Relaxed structures from a DFT study of these cases:
- methoxo(methyl)bis(methylcyclopentadienyl)hafnium adsorbed on Si(100)-(2×1), with one H on each dimer atom
- the reaction Si-H* + Hf(MeCp)2Me(OMe) → Si-Hf(MeCp)2(OMe)* + CH4 (Hf(MeCp)2Me(OMe) = methoxo(methyl)bis(methylcyclopentadienyl)hafnium) on Si(100)-(2×1), with one H on each dimer atom
- the reaction Hf(MeCp)2Me(OMe) → Hf(MeCp)2(OMe)* + Me* (opening one of the surface's Si-Si bonds; Hf(MeCp)2Me(OMe) = methoxo(methyl)bis(methylcyclopentadienyl)hafnium) on Si(100)-(2×1), with one H on each dimer atom
- the reaction Si-H* + Hf(MeCp)2Me(OMe) → Si-Me* + HfH(MeCp)2(OMe) (Hf(MeCp)2Me(OMe) = methoxo(methyl)bis(methylcyclopentadienyl)hafnium) on Si(100)-(2×1), with one H on each dimer atom
- the reaction Si-H* + Hf(MeCp)2Me(OMe) → Si-Hf(MeCp)2Me* + MeOH (Hf(MeCp)2Me(OMe) = methoxo(methyl)bis(methylcyclopentadienyl)hafnium) on Si(100)-(2×1), with one H on each dimer atom
- the reaction Si-H* + Hf(MeCp)2Me(OMe) → Si-OMe* + HfH(MeCp)2Me (Hf(MeCp)2Me(OMe) = methoxo(methyl)bis(methylcyclopentadienyl)hafnium) on Si(100)-(2×1), with one H on each dimer atom

They can include metastable forms and reference structures, such as a clean host or a free molecule. Learned potentials proposed many of the starting structures, and made any amorphous part.

A slab (C14H44HfOSi56), relaxed in r2SCAN+rVV10 with the first 32 atoms held:
116
Lattice="10.8715 0 0 0 10.8715 0 0 0 32.5" pbc="T T F"
H 0.806 0.806 6.006
H 6.239 0.804 6
H 1.912 1.912 6.006
H 7.35 1.914 6
H 3.524 3.524 6.006
H 8.957 3.522 6
H 4.63 4.63 6.006
H 10.068 4.632 6
H 0.804 6.239 6
H 6.242 6.242 6.006
H 7.348 7.348 6.006
H 1.914 7.35 6
H 3.522 8.957 6
H 8.959 8.959 6.006
H 4.632 10.068 6
H 10.066 10.066 6.006
Si 0 0 6.928
Si 5.436 0 6.928
Si 2.718 2.718 6.928
Si 8.154 2.718 6.928
Si 0 5.436 6.928
Si 5.436 5.436 6.928
Si 2.718 8.154 6.928
Si 8.154 8.154 6.928
Si 4.077 1.359 8.287
Si 9.513 1.359 8.287
Si 1.359 4.077 8.287
Si 6.795 4.077 8.287
Si 4.077 6.795 8.287
Si 9.513 6.795 8.287
Si 1.359 9.513 8.287
Si 6.795 9.513 8.287
Si 8.132 0.024 9.644
Si 5.458 2.696 9.644
Si 10.848 2.739 9.643
Si 8.177 5.413 9.642
Si 2.696 5.462 9.644
Si 0.025 8.132 9.644
Si 5.41 8.176 9.643
Si 2.741 10.847 9.643
Si 1.356 1.354 10.917
Si 4.079 4.082 10.919
Si 6.793 6.793 10.914
Si 9.516 9.515 10.918
Si 6.793 1.358 11.082
Si 9.514 4.078 11.081
Si 1.365 6.801 11.087
Si 4.071 9.507 11.085
Si 2.714 2.72 12.221
Si 5.438 5.44 12.24
Si 8.15 8.157 12.223
Si 0.007 10.864 12.244
Si 8.154 2.719 12.479
Si 0.004 5.44 12.476
Si 2.719 8.155 12.504
Si 5.431 10.867 12.477
Si 9.587 1.287 13.719
Si 3.993 1.433 13.706
Si 1.438 4.006 13.715
Si 6.723 4.149 13.727
Si 4.16 6.719 13.743
Si 9.437 6.875 13.707
Si 6.866 9.434 13.718
Si 1.283 9.588 13.758
Si 2.206 0.53 14.945
Si 0.5 2.225 14.935
Si 4.93 3.206 14.929
Si 3.236 4.914 14.935
Si 7.666 5.938 14.936
Si 10.34 8.664 14.943
Si 8.648 10.372 14.933
Si 5.962 7.64 14.952
H 2.595 0.208 16.345
H 0.117 2.608 16.328
H 5.294 2.801 16.321
H 2.877 5.269 16.332
H 8.073 5.569 16.326
H 10.652 8.27 16.346
H 8.267 10.746 16.329
H 5.625 8.018 16.356
H 2.163 7.532 16.601
H 3.502 8.599 17.029
H 5.634 5.293 17.189
H 0.718 5.613 17.318
C 2.556 8.183 17.389
H 1.855 9.016 17.492
H 2.543 3.563 17.904
H 4.194 10.465 18.108
C 5.448 5.323 18.27
C 0.827 5.739 18.386
O 4.141 5.716 18.518
H 5.635 4.316 18.664
H 6.181 6.013 18.713
H 10.685 7.694 18.747
H 1.331 2.736 18.887
C 2.086 3.527 18.894
H 2.667 10.829 18.91
C 0.346 6.841 19.143
H 5.732 8.422 19.136
C 3.709 10.556 19.079
C 1.47 4.837 19.257
Hf 2.883 6.981 19.267
H 4.187 0.512 19.611
H 2.861 3.245 19.609
C 4.915 8.391 19.843
C 3.833 9.304 19.878
C 0.7 6.628 20.486
C 1.43 5.411 20.554
C 4.739 7.441 20.876
C 2.965 8.882 20.915
H 5.391 6.606 21.089
H 2.049 9.378 21.201
H 0.483 7.284 21.314
H 1.837 4.96 21.448
C 3.53 7.739 21.539
H 3.109 7.194 22.369

A slab (C14H44HfOSi56), relaxed in r2SCAN+rVV10 with the first 32 atoms held:
116
Lattice="10.8715 0 0 0 10.8715 0 0 0 32.5" pbc="T T F"
H 0.806 0.806 6.006
H 6.239 0.804 6
H 1.912 1.912 6.006
H 7.35 1.914 6
H 3.524 3.524 6.006
H 8.957 3.522 6
H 4.63 4.63 6.006
H 10.068 4.632 6
H 0.804 6.239 6
H 6.242 6.242 6.006
H 7.348 7.348 6.006
H 1.914 7.35 6
H 3.522 8.957 6
H 8.959 8.959 6.006
H 4.632 10.068 6
H 10.066 10.066 6.006
Si 0 0 6.928
Si 5.436 0 6.928
Si 2.718 2.718 6.928
Si 8.154 2.718 6.928
Si 0 5.436 6.928
Si 5.436 5.436 6.928
Si 2.718 8.154 6.928
Si 8.154 8.154 6.928
Si 4.077 1.359 8.287
Si 9.513 1.359 8.287
Si 1.359 4.077 8.287
Si 6.795 4.077 8.287
Si 4.077 6.795 8.287
Si 9.513 6.795 8.287
Si 1.359 9.513 8.287
Si 6.795 9.513 8.287
Si 8.13 0.023 9.643
Si 5.458 2.695 9.644
Si 10.849 2.741 9.644
Si 8.176 5.413 9.643
Si 2.695 5.459 9.643
Si 0.025 8.13 9.643
Si 5.412 8.178 9.645
Si 2.742 10.848 9.644
Si 1.361 1.359 10.918
Si 4.075 4.077 10.918
Si 6.794 6.794 10.919
Si 9.514 9.513 10.914
Si 6.792 1.356 11.083
Si 9.513 4.078 11.083
Si 1.363 6.797 11.085
Si 4.077 9.513 11.088
Si 0.001 -0.001 12.231
Si 2.721 2.716 12.236
Si 5.431 5.438 12.234
Si 8.157 8.154 12.229
Si 5.434 -0.001 12.491
Si 8.151 2.715 12.478
Si 0.004 5.438 12.48
Si 2.72 8.155 12.492
Si 9.587 1.283 13.717
Si 3.999 1.436 13.737
Si 1.435 4.002 13.722
Si 6.714 4.147 13.716
Si 4.155 6.72 13.737
Si 9.443 6.874 13.719
Si 6.875 9.432 13.723
Si 1.281 9.591 13.729
Si 2.196 0.517 14.944
Si 0.496 2.219 14.939
Si 3.218 4.93 14.95
Si 7.658 5.928 14.925
Si 5.962 7.636 14.942
Si 10.364 8.662 14.948
Si 8.662 10.366 14.937
Si 4.927 3.23 14.951
H 2.551 0.153 16.344
H 0.117 2.595 16.333
H 5.311 2.864 16.347
H 2.829 5.3 16.343
H 8.048 5.533 16.309
H 5.628 8.008 16.347
H 10.733 8.288 16.344
H 8.281 10.749 16.326
H 5.294 10.46 16.535
H 3.538 8.481 16.953
H 8.14 8.162 17.351
H 6.188 0.715 17.571
H 2.017 7.858 17.593
C 5.404 10.818 17.571
H 4.46 0.426 17.858
H 4.762 6.063 17.89
C 2.932 8.395 17.858
H 2.646 9.401 18.168
C 8.168 7.955 18.412
O 5.725 9.781 18.427
H 7.514 5.828 18.519
H 9.861 10.367 18.649
H 8.177 0.009 18.688
C 4.506 6.554 18.819
C 7.821 6.729 19.027
C 3.654 7.684 18.952
C 8.934 10.307 19.226
C 8.513 8.887 19.421
Hf 6.025 8.345 19.677
C 4.891 6.131 20.119
H 9.106 10.794 20.186
H 5.522 5.286 20.346
C 3.587 7.993 20.323
C 7.955 6.895 20.426
C 8.373 8.222 20.662
H 3.046 8.825 20.75
C 4.346 7.034 21.047
H 7.765 6.146 21.18
H 6.7 10.451 21.43
C 5.942 9.663 21.503
H 8.554 8.667 21.629
H 4.967 10.155 21.569
H 4.481 7.013 22.117
H 6.106 9.147 22.455

A slab (C14H44HfOSi56), relaxed in r2SCAN+rVV10 with the first 32 atoms held:
116
Lattice="10.8715 0 0 0 10.8715 0 0 0 32.5" pbc="T T F"
H 0.806 0.806 6.006
H 6.239 0.804 6
H 1.912 1.912 6.006
H 7.35 1.914 6
H 3.524 3.524 6.006
H 8.957 3.522 6
H 4.63 4.63 6.006
H 10.068 4.632 6
H 0.804 6.239 6
H 6.242 6.242 6.006
H 7.348 7.348 6.006
H 1.914 7.35 6
H 3.522 8.957 6
H 8.959 8.959 6.006
H 4.632 10.068 6
H 10.066 10.066 6.006
Si 0 0 6.928
Si 5.436 0 6.928
Si 2.718 2.718 6.928
Si 8.154 2.718 6.928
Si 0 5.436 6.928
Si 5.436 5.436 6.928
Si 2.718 8.154 6.928
Si 8.154 8.154 6.928
Si 4.077 1.359 8.287
Si 9.513 1.359 8.287
Si 1.359 4.077 8.287
Si 6.795 4.077 8.287
Si 4.077 6.795 8.287
Si 9.513 6.795 8.287
Si 1.359 9.513 8.287
Si 6.795 9.513 8.287
Si 8.133 0.023 9.643
Si 5.46 2.696 9.643
Si 10.849 2.74 9.644
Si 8.176 5.414 9.644
Si 2.695 5.461 9.642
Si 0.025 8.13 9.645
Si 5.41 8.177 9.643
Si 2.742 10.846 9.643
Si 1.359 1.355 10.917
Si 4.078 4.082 10.914
Si 6.79 6.795 10.918
Si 9.515 9.513 10.918
Si 6.798 1.358 11.081
Si 9.515 4.079 11.082
Si 1.362 6.796 11.087
Si 4.072 9.508 11.086
Si 2.718 2.721 12.222
Si 5.431 5.439 12.239
Si 8.151 8.156 12.228
Si 0.006 10.865 12.239
Si 8.158 2.719 12.481
Si 0.003 5.436 12.484
Si 2.716 8.151 12.499
Si 5.435 10.869 12.475
Si 9.594 1.287 13.72
Si 4.004 1.437 13.704
Si 1.438 3.997 13.721
Si 6.721 4.151 13.72
Si 4.149 6.714 13.744
Si 9.434 6.874 13.717
Si 6.867 9.439 13.72
Si 1.281 9.584 13.745
Si 2.227 0.511 14.932
Si 0.516 2.207 14.942
Si 4.933 3.217 14.932
Si 3.228 4.91 14.948
Si 7.652 5.94 14.936
Si 5.953 7.643 14.937
Si 10.341 8.665 14.946
Si 8.654 10.375 14.933
H 2.655 0.156 16.314
H 0.142 2.582 16.34
H 5.306 2.844 16.329
H 8.03 5.568 16.334
H 5.601 8.021 16.335
H 8.292 10.761 16.33
H 2.851 5.236 16.352
H 10.653 8.284 16.352
H 5.366 0.044 16.474
H 2.043 8.737 16.744
H 3.41 7.633 16.881
C 2.558 8.052 17.424
H 1.869 7.227 17.634
C 5.548 10.806 17.553
H 6.336 10.052 17.678
H 0.807 10.673 17.776
H 5.927 0.895 17.925
H 2.742 1.793 18.043
O 4.375 10.451 18.204
H 6.144 7.929 18.613
H 4.119 6.178 18.739
C 1.12 10.507 18.796
C 2.505 1.805 19.108
Hf 3.288 9.206 19.213
H 1.784 2.609 19.283
H 0.159 8.555 19.283
C 5.418 7.855 19.41
C 1.945 0.495 19.55
C 4.351 6.931 19.475
C 0.775 9.385 19.596
H 3.419 2.048 19.65
H 6.717 10.279 20.034
C 5.369 8.687 20.557
C 3.624 7.189 20.657
C 1.393 9.542 20.847
C 2.151 10.744 20.809
C 6.334 9.769 20.917
H 2.742 6.661 20.988
C 4.255 8.271 21.323
H 7.192 9.355 21.454
H 2.739 0.282 21.619
H 5.871 10.515 21.565
H 1.33 8.858 21.679
H 3.946 8.71 22.26

A slab (C14H44HfOSi56), relaxed in r2SCAN+rVV10 with the first 32 atoms held:
116
Lattice="10.8715 0 0 0 10.8715 0 0 0 32.5" pbc="T T F"
H 0.806 0.806 6.006
H 6.239 0.804 6
H 1.912 1.912 6.006
H 7.35 1.914 6
H 3.524 3.524 6.006
H 8.957 3.522 6
H 4.63 4.63 6.006
H 10.068 4.632 6
H 0.804 6.239 6
H 6.242 6.242 6.006
H 7.348 7.348 6.006
H 1.914 7.35 6
H 3.522 8.957 6
H 8.959 8.959 6.006
H 4.632 10.068 6
H 10.066 10.066 6.006
Si 0 0 6.928
Si 5.436 0 6.928
Si 2.718 2.718 6.928
Si 8.154 2.718 6.928
Si 0 5.436 6.928
Si 5.436 5.436 6.928
Si 2.718 8.154 6.928
Si 8.154 8.154 6.928
Si 4.077 1.359 8.287
Si 9.513 1.359 8.287
Si 1.359 4.077 8.287
Si 6.795 4.077 8.287
Si 4.077 6.795 8.287
Si 9.513 6.795 8.287
Si 1.359 9.513 8.287
Si 6.795 9.513 8.287
Si 8.128 0.027 9.642
Si 5.459 2.696 9.645
Si 10.847 2.742 9.643
Si 8.177 5.412 9.644
Si 2.697 5.458 9.644
Si 0.024 8.131 9.644
Si 5.413 8.175 9.644
Si 2.742 10.848 9.643
Si 1.359 1.36 10.915
Si 4.08 4.079 10.922
Si 6.793 6.791 10.919
Si 9.51 9.515 10.911
Si 6.796 1.362 11.086
Si 9.512 4.076 11.086
Si 1.362 6.793 11.083
Si 4.077 9.51 11.083
Si 10.868 0.003 12.226
Si 2.718 2.718 12.232
Si 5.439 5.434 12.247
Si 8.153 8.155 12.224
Si 5.437 -0.001 12.481
Si 8.152 2.721 12.492
Si 0.003 5.434 12.483
Si 2.722 8.148 12.485
Si 9.591 1.284 13.725
Si 4 1.432 13.72
Si 1.439 4 13.727
Si 6.721 4.153 13.747
Si 4.157 6.719 13.739
Si 9.437 6.874 13.713
Si 6.871 9.434 13.718
Si 1.277 9.585 13.709
Si 2.206 0.497 14.925
Si 0.512 2.209 14.944
Si 7.656 5.957 14.946
Si 10.365 8.658 14.937
Si 8.664 10.359 14.929
Si 4.924 3.214 14.952
Si 3.226 4.926 14.954
Si 5.947 7.656 14.956
H 2.572 0.086 16.309
H 0.152 2.586 16.343
H 5.282 2.808 16.345
H 2.843 5.301 16.348
H 8.072 5.607 16.333
H 5.578 8.052 16.347
H 10.742 8.282 16.332
H 8.282 10.733 16.318
H 7.765 2.442 16.617
H 5.837 0.295 17.119
H 5.882 4.834 17.447
C 8.19 2.642 17.613
H 8.631 3.647 17.591
H 9.004 1.923 17.774
C 5.525 0.103 18.137
H 3.413 0.818 18.147
H 3.501 3.556 18.225
H 5.388 6.278 18.334
C 5.87 5.301 18.434
H 7.849 9.134 18.381
O 7.228 2.541 18.602
C 4.25 0.394 18.68
H 6.905 5.466 18.735
H 8.412 10.776 18.672
C 7.76 9.99 19.056
C 4.004 3.654 19.177
C 6.339 10.44 19.165
C 5.147 4.456 19.427
Hf 5.793 2.001 19.773
C 4.266 0.025 20.048
H 8.141 9.686 20.031
C 5.553 10.4 20.341
C 3.587 3.076 20.406
H 2.73 2.437 20.543
H 3.446 0.109 20.743
C 5.473 4.306 20.788
H 6.322 4.755 21.281
H 5.895 10.05 21.303
H 7.856 0.984 21.419
C 4.507 3.459 21.396
C 7.077 1.73 21.606
H 7.58 2.67 21.852
H 4.495 3.159 22.433
H 6.537 1.411 22.503

A slab (C14H44HfOSi56), relaxed in r2SCAN+rVV10 with the first 32 atoms held:
116
Lattice="10.8715 0 0 0 10.8715 0 0 0 32.5" pbc="T T F"
H 0.806 0.806 6.006
H 6.239 0.804 6
H 1.912 1.912 6.006
H 7.35 1.914 6
H 3.524 3.524 6.006
H 8.957 3.522 6
H 4.63 4.63 6.006
H 10.068 4.632 6
H 0.804 6.239 6
H 6.242 6.242 6.006
H 7.348 7.348 6.006
H 1.914 7.35 6
H 3.522 8.957 6
H 8.959 8.959 6.006
H 4.632 10.068 6
H 10.066 10.066 6.006
Si 0 0 6.928
Si 5.436 0 6.928
Si 2.718 2.718 6.928
Si 8.154 2.718 6.928
Si 0 5.436 6.928
Si 5.436 5.436 6.928
Si 2.718 8.154 6.928
Si 8.154 8.154 6.928
Si 4.077 1.359 8.287
Si 9.513 1.359 8.287
Si 1.359 4.077 8.287
Si 6.795 4.077 8.287
Si 4.077 6.795 8.287
Si 9.513 6.795 8.287
Si 1.359 9.513 8.287
Si 6.795 9.513 8.287
Si 8.131 0.024 9.642
Si 5.458 2.696 9.642
Si 10.849 2.742 9.646
Si 8.179 5.413 9.645
Si 2.694 5.459 9.643
Si 0.023 8.128 9.641
Si 5.413 8.176 9.645
Si 2.74 10.85 9.644
Si 1.36 1.361 10.921
Si 4.076 4.077 10.915
Si 6.797 6.794 10.919
Si 9.512 9.509 10.912
Si 6.798 1.364 11.08
Si 9.515 4.079 11.088
Si 1.353 6.79 11.084
Si 4.075 9.513 11.082
Si 2.716 2.726 12.237
Si 5.436 5.434 12.231
Si 8.158 8.153 12.234
Si 10.87 10.866 12.226
Si 5.438 0.006 12.474
Si 8.155 2.721 12.487
Si -0.001 5.435 12.498
Si 2.711 8.15 12.477
Si 9.593 1.279 13.716
Si 4.006 1.438 13.716
Si 1.435 4 13.743
Si 6.718 4.156 13.731
Si 4.146 6.717 13.713
Si 9.435 6.875 13.738
Si 6.87 9.445 13.713
Si 1.279 9.583 13.72
Si 2.222 0.497 14.925
Si 0.516 2.19 14.936
Si 4.928 3.223 14.946
Si 3.232 4.933 14.948
Si 7.621 5.97 14.935
Si 5.923 7.666 14.924
Si 8.657 10.37 14.938
Si 10.361 8.667 14.953
H 2.609 0.117 16.318
H 0.132 2.512 16.333
H 5.301 2.835 16.342
H 2.882 5.329 16.345
H 7.956 5.635 16.346
H 5.547 8.039 16.322
H 8.268 10.751 16.329
H 10.74 8.303 16.351
H 9.866 4.611 16.8
H 0.713 4.655 17.196
H 0.083 0.32 17.328
H 7.505 3.755 17.623
C 10.583 4.834 17.598
H 2.325 3.044 17.685
H 10.509 5.907 17.806
H 7.612 1.084 18.321
C 10.653 0.487 18.371
O 10.23 1.796 18.548
H 9.849 10.65 18.601
H 2.621 1.626 18.69
C 2.649 2.716 18.677
C 7.726 3.847 18.677
H 3.69 3.029 18.795
H 8.209 6.013 18.897
H 0.644 0.247 19.007
C 7.306 1.38 19.325
C 8.105 5.039 19.35
H 1.812 5.467 19.281
H 6.22 1.264 19.391
Hf 10.146 3.534 19.399
C 7.699 2.79 19.609
C 1.792 3.295 19.755
C 1.476 4.667 19.922
H 7.758 0.687 20.036
C 8.335 4.717 20.698
C 1.146 2.591 20.798
H 1.171 1.52 20.938
C 8.122 3.319 20.853
C 0.649 4.807 21.058
H 0.254 5.734 21.444
H 8.636 5.401 21.476
C 0.434 3.515 21.599
H 8.203 2.76 21.775
H 10.72 3.279 22.473

A slab (C14H44HfOSi56), relaxed in r2SCAN+rVV10 with the first 32 atoms held:
116
Lattice="10.8715 0 0 0 10.8715 0 0 0 32.5" pbc="T T F"
H 0.806 0.806 6.006
H 6.239 0.804 6
H 1.912 1.912 6.006
H 7.35 1.914 6
H 3.524 3.524 6.006
H 8.957 3.522 6
H 4.63 4.63 6.006
H 10.068 4.632 6
H 0.804 6.239 6
H 6.242 6.242 6.006
H 7.348 7.348 6.006
H 1.914 7.35 6
H 3.522 8.957 6
H 8.959 8.959 6.006
H 4.632 10.068 6
H 10.066 10.066 6.006
Si 0 0 6.928
Si 5.436 0 6.928
Si 2.718 2.718 6.928
Si 8.154 2.718 6.928
Si 0 5.436 6.928
Si 5.436 5.436 6.928
Si 2.718 8.154 6.928
Si 8.154 8.154 6.928
Si 4.077 1.359 8.287
Si 9.513 1.359 8.287
Si 1.359 4.077 8.287
Si 6.795 4.077 8.287
Si 4.077 6.795 8.287
Si 9.513 6.795 8.287
Si 1.359 9.513 8.287
Si 6.795 9.513 8.287
Si 8.13 0.024 9.645
Si 5.462 2.692 9.642
Si 10.848 2.741 9.643
Si 8.176 5.414 9.644
Si 2.696 5.458 9.644
Si 0.021 8.133 9.643
Si 5.413 8.177 9.644
Si 2.743 10.848 9.643
Si 1.361 1.359 10.914
Si 4.082 4.075 10.914
Si 6.794 6.794 10.92
Si 9.51 9.514 10.92
Si 6.794 1.357 11.089
Si 9.508 4.074 11.083
Si 1.359 6.798 11.08
Si 4.081 9.516 11.086
Si 0.002 0.003 12.231
Si 2.725 2.715 12.227
Si 5.439 5.429 12.234
Si 8.148 8.157 12.238
Si 5.438 0 12.496
Si 8.15 2.718 12.491
Si 10.868 5.438 12.474
Si 2.721 8.156 12.48
Si 9.591 1.284 13.725
Si 3.999 1.437 13.733
Si 1.44 4.008 13.702
Si 6.714 4.148 13.74
Si 4.154 6.718 13.715
Si 9.433 6.867 13.719
Si 6.872 9.436 13.744
Si 1.287 9.591 13.72
Si 2.204 0.511 14.945
Si 0.516 2.224 14.921
Si 3.214 4.939 14.935
Si 7.648 5.942 14.948
Si 5.937 7.636 14.947
Si 10.374 8.651 14.931
Si 8.679 10.36 14.946
Si 4.91 3.234 14.953
H 2.549 0.145 16.349
H 0.165 2.632 16.312
H 2.825 5.318 16.326
H 8.037 5.576 16.344
H 5.539 7.981 16.341
H 10.762 8.257 16.317
H 8.337 10.738 16.348
H 5.254 2.867 16.356
H 7.643 2.27 16.558
H 6.056 0.019 16.773
H 4.569 10.093 17.293
H 9.1 2.752 17.447
H 10.58 0.652 17.581
C 8.029 2.54 17.552
H 7.626 8.709 17.636
C 5.416 10.695 17.636
H 7.526 3.465 17.86
H 5.027 0.78 17.986
H 10.336 8.996 18.448
O 7.786 1.53 18.469
C 10.552 0.335 18.614
C 7.207 9.047 18.574
C 6.153 9.988 18.722
H 0.266 3.03 18.759
C 10.407 9.875 19.069
Hf 8.287 0.127 19.706
C 10.617 1.195 19.736
C 10.76 2.684 19.722
H 9.81 3.191 19.909
C 7.57 8.573 19.863
H 8.33 7.837 20.072
C 5.928 10.14 20.104
H 0.589 3.01 20.493
C 10.391 9.904 20.485
H 5.212 10.814 20.55
C 6.796 9.264 20.81
C 10.512 0.38 20.89
H 10.307 9.051 21.14
C 7.794 1.271 21.586
H 6.748 1.593 21.561
H 8.408 2.173 21.677
H 10.524 0.736 21.908
H 6.854 9.16 21.882
H 7.931 0.698 22.509

A slab (CH26OSi56), relaxed in r2SCAN+rVV10 with the first 32 atoms held:
84
Lattice="10.8715 0 0 0 10.8715 0 0 0 32.5" pbc="T T F"
H 0.806 0.806 6.005
H 6.239 0.804 6
H 1.912 1.912 6.005
H 7.35 1.914 6
H 3.524 3.524 6.005
H 8.957 3.522 6
H 4.63 4.63 6.005
H 10.068 4.632 6
H 0.804 6.239 6
H 6.242 6.242 6.005
H 7.348 7.348 6.005
H 1.914 7.35 6
H 3.522 8.957 6
H 8.959 8.959 6.005
H 4.632 10.068 6
H 10.066 10.066 6.005
Si 0 0 6.928
Si 5.436 0 6.928
Si 2.718 2.718 6.928
Si 8.154 2.718 6.928
Si 0 5.436 6.928
Si 5.436 5.436 6.928
Si 2.718 8.154 6.928
Si 8.154 8.154 6.928
Si 4.077 1.359 8.287
Si 9.513 1.359 8.287
Si 1.359 4.077 8.287
Si 6.795 4.077 8.287
Si 4.077 6.795 8.287
Si 9.513 6.795 8.287
Si 1.359 9.513 8.287
Si 6.795 9.513 8.287
Si 8.13 0.023 9.644
Si 5.459 2.695 9.643
Si 10.848 2.74 9.643
Si 8.176 5.414 9.643
Si 2.695 5.458 9.643
Si 0.024 8.13 9.643
Si 5.414 8.177 9.644
Si 2.739 10.849 9.643
Si 1.356 1.357 10.92
Si 4.077 4.076 10.918
Si 6.797 6.797 10.92
Si 9.514 9.512 10.917
Si 6.794 1.359 11.084
Si 9.509 4.076 11.08
Si 1.36 6.794 11.084
Si 4.078 9.516 11.08
Si 2.718 2.716 12.233
Si 5.437 5.436 12.233
Si 8.159 8.155 12.238
Si 10.87 10.866 12.238
Si 5.436 0 12.485
Si 8.154 2.717 12.485
Si 10.87 5.43 12.479
Si 2.724 8.155 12.479
Si 9.583 1.279 13.728
Si 4 1.436 13.729
Si 1.431 3.997 13.722
Si 6.718 4.153 13.729
Si 4.157 6.723 13.722
Si 9.441 6.863 13.723
Si 6.874 9.443 13.728
Si 1.291 9.584 13.723
Si 2.21 0.505 14.945
Si 0.505 2.207 14.943
Si 4.914 3.24 14.941
Si 3.214 4.94 14.934
Si 7.648 5.944 14.945
Si 5.946 7.649 14.943
Si 10.392 8.633 14.946
Si 8.694 10.331 14.954
H 2.589 0.128 16.34
H 0.13 2.588 16.338
H 5.267 2.887 16.349
H 2.84 5.314 16.331
H 8.025 5.564 16.34
H 5.566 8.023 16.338
H 10.764 8.261 16.343
H 6.381 0.545 16.375
H 7.654 1.79 16.403
O 8.331 10.695 16.526
C 7.354 0.815 16.807
H 7.25 0.896 17.888

A molecule (C13H18Hf), relaxed in r2SCAN+rVV10:
32
C13H18Hf
H -0.321 0.015 -1.768
Hf 0.259 -0.108 -0.027
C 0.687 2.186 0.857
C 0.735 2.324 -0.548
C -0.191 3.132 -1.395
C 1.851 1.574 -1.003
C 2.491 0.992 0.111
C 1.758 1.349 1.268
H -0.049 2.635 1.506
H -0.254 2.724 -2.403
H 0.158 4.166 -1.467
H -1.199 3.156 -0.977
H 2.138 1.457 -2.037
H 3.36 0.355 0.084
H 1.991 1.065 2.283
C -2.216 -0.543 0.004
C -1.616 -1.807 0.235
C -1.704 -2.994 -0.665
C -0.929 -1.728 1.467
C -1.093 -0.424 1.996
C -1.903 0.306 1.089
H -2.808 -0.282 -0.859
H -2.72 -3.398 -0.671
H -1.032 -3.787 -0.338
H -1.448 -2.734 -1.694
H -0.35 -2.526 1.909
H -0.698 -0.061 2.933
H -2.227 1.329 1.206
C 1.637 -1.861 -0.235
H 1.11 -2.792 -0.461
H 2.337 -1.672 -1.057
H 2.248 -2.049 0.656

A slab (CH26OSi56), relaxed in r2SCAN+rVV10 with the first 32 atoms held:
84
Lattice="10.8715 0 0 0 10.8715 0 0 0 32.5" pbc="T T F"
H 0.806 0.806 6.005
H 6.239 0.804 6
H 1.912 1.912 6.005
H 7.35 1.914 6
H 3.524 3.524 6.005
H 8.957 3.522 6
H 4.63 4.63 6.005
H 10.068 4.632 6
H 0.804 6.239 6
H 6.242 6.242 6.005
H 7.348 7.348 6.005
H 1.914 7.35 6
H 3.522 8.957 6
H 8.959 8.959 6.005
H 4.632 10.068 6
H 10.066 10.066 6.005
Si 0 0 6.928
Si 5.436 0 6.928
Si 2.718 2.718 6.928
Si 8.154 2.718 6.928
Si 0 5.436 6.928
Si 5.436 5.436 6.928
Si 2.718 8.154 6.928
Si 8.154 8.154 6.928
Si 4.077 1.359 8.287
Si 9.513 1.359 8.287
Si 1.359 4.077 8.287
Si 6.795 4.077 8.287
Si 4.077 6.795 8.287
Si 9.513 6.795 8.287
Si 1.359 9.513 8.287
Si 6.795 9.513 8.287
Si 8.131 0.023 9.645
Si 5.459 2.695 9.644
Si 10.848 2.74 9.644
Si 8.176 5.415 9.643
Si 2.695 5.459 9.644
Si 0.024 8.13 9.644
Si 5.414 8.178 9.644
Si 2.739 10.85 9.643
Si 1.356 1.357 10.921
Si 4.077 4.076 10.918
Si 6.797 6.798 10.921
Si 9.514 9.512 10.917
Si 6.794 1.36 11.085
Si 9.509 4.076 11.081
Si 1.36 6.794 11.084
Si 4.078 9.517 11.081
Si 2.718 2.717 12.234
Si 5.438 5.436 12.234
Si 8.159 8.156 12.239
Si 10.87 10.866 12.238
Si 5.436 0 12.486
Si 8.154 2.718 12.485
Si 10.87 5.43 12.48
Si 2.724 8.155 12.48
Si 9.583 1.279 13.728
Si 4 1.436 13.73
Si 1.43 3.997 13.723
Si 6.718 4.154 13.729
Si 4.157 6.723 13.722
Si 9.442 6.863 13.725
Si 6.874 9.443 13.73
Si 1.291 9.584 13.725
Si 2.21 0.506 14.947
Si 0.505 2.207 14.944
Si 4.914 3.24 14.942
Si 3.214 4.94 14.935
Si 7.648 5.944 14.946
Si 5.947 7.649 14.944
Si 10.392 8.634 14.947
Si 8.695 10.332 14.954
H 2.589 0.13 16.341
H 0.129 2.587 16.338
H 5.267 2.888 16.349
H 2.84 5.315 16.332
H 8.025 5.565 16.341
H 5.567 8.023 16.338
H 10.764 8.263 16.344
H 6.377 0.529 16.409
H 7.638 1.785 16.377
O 8.334 10.697 16.526
C 7.357 0.817 16.809
H 7.281 0.922 17.891
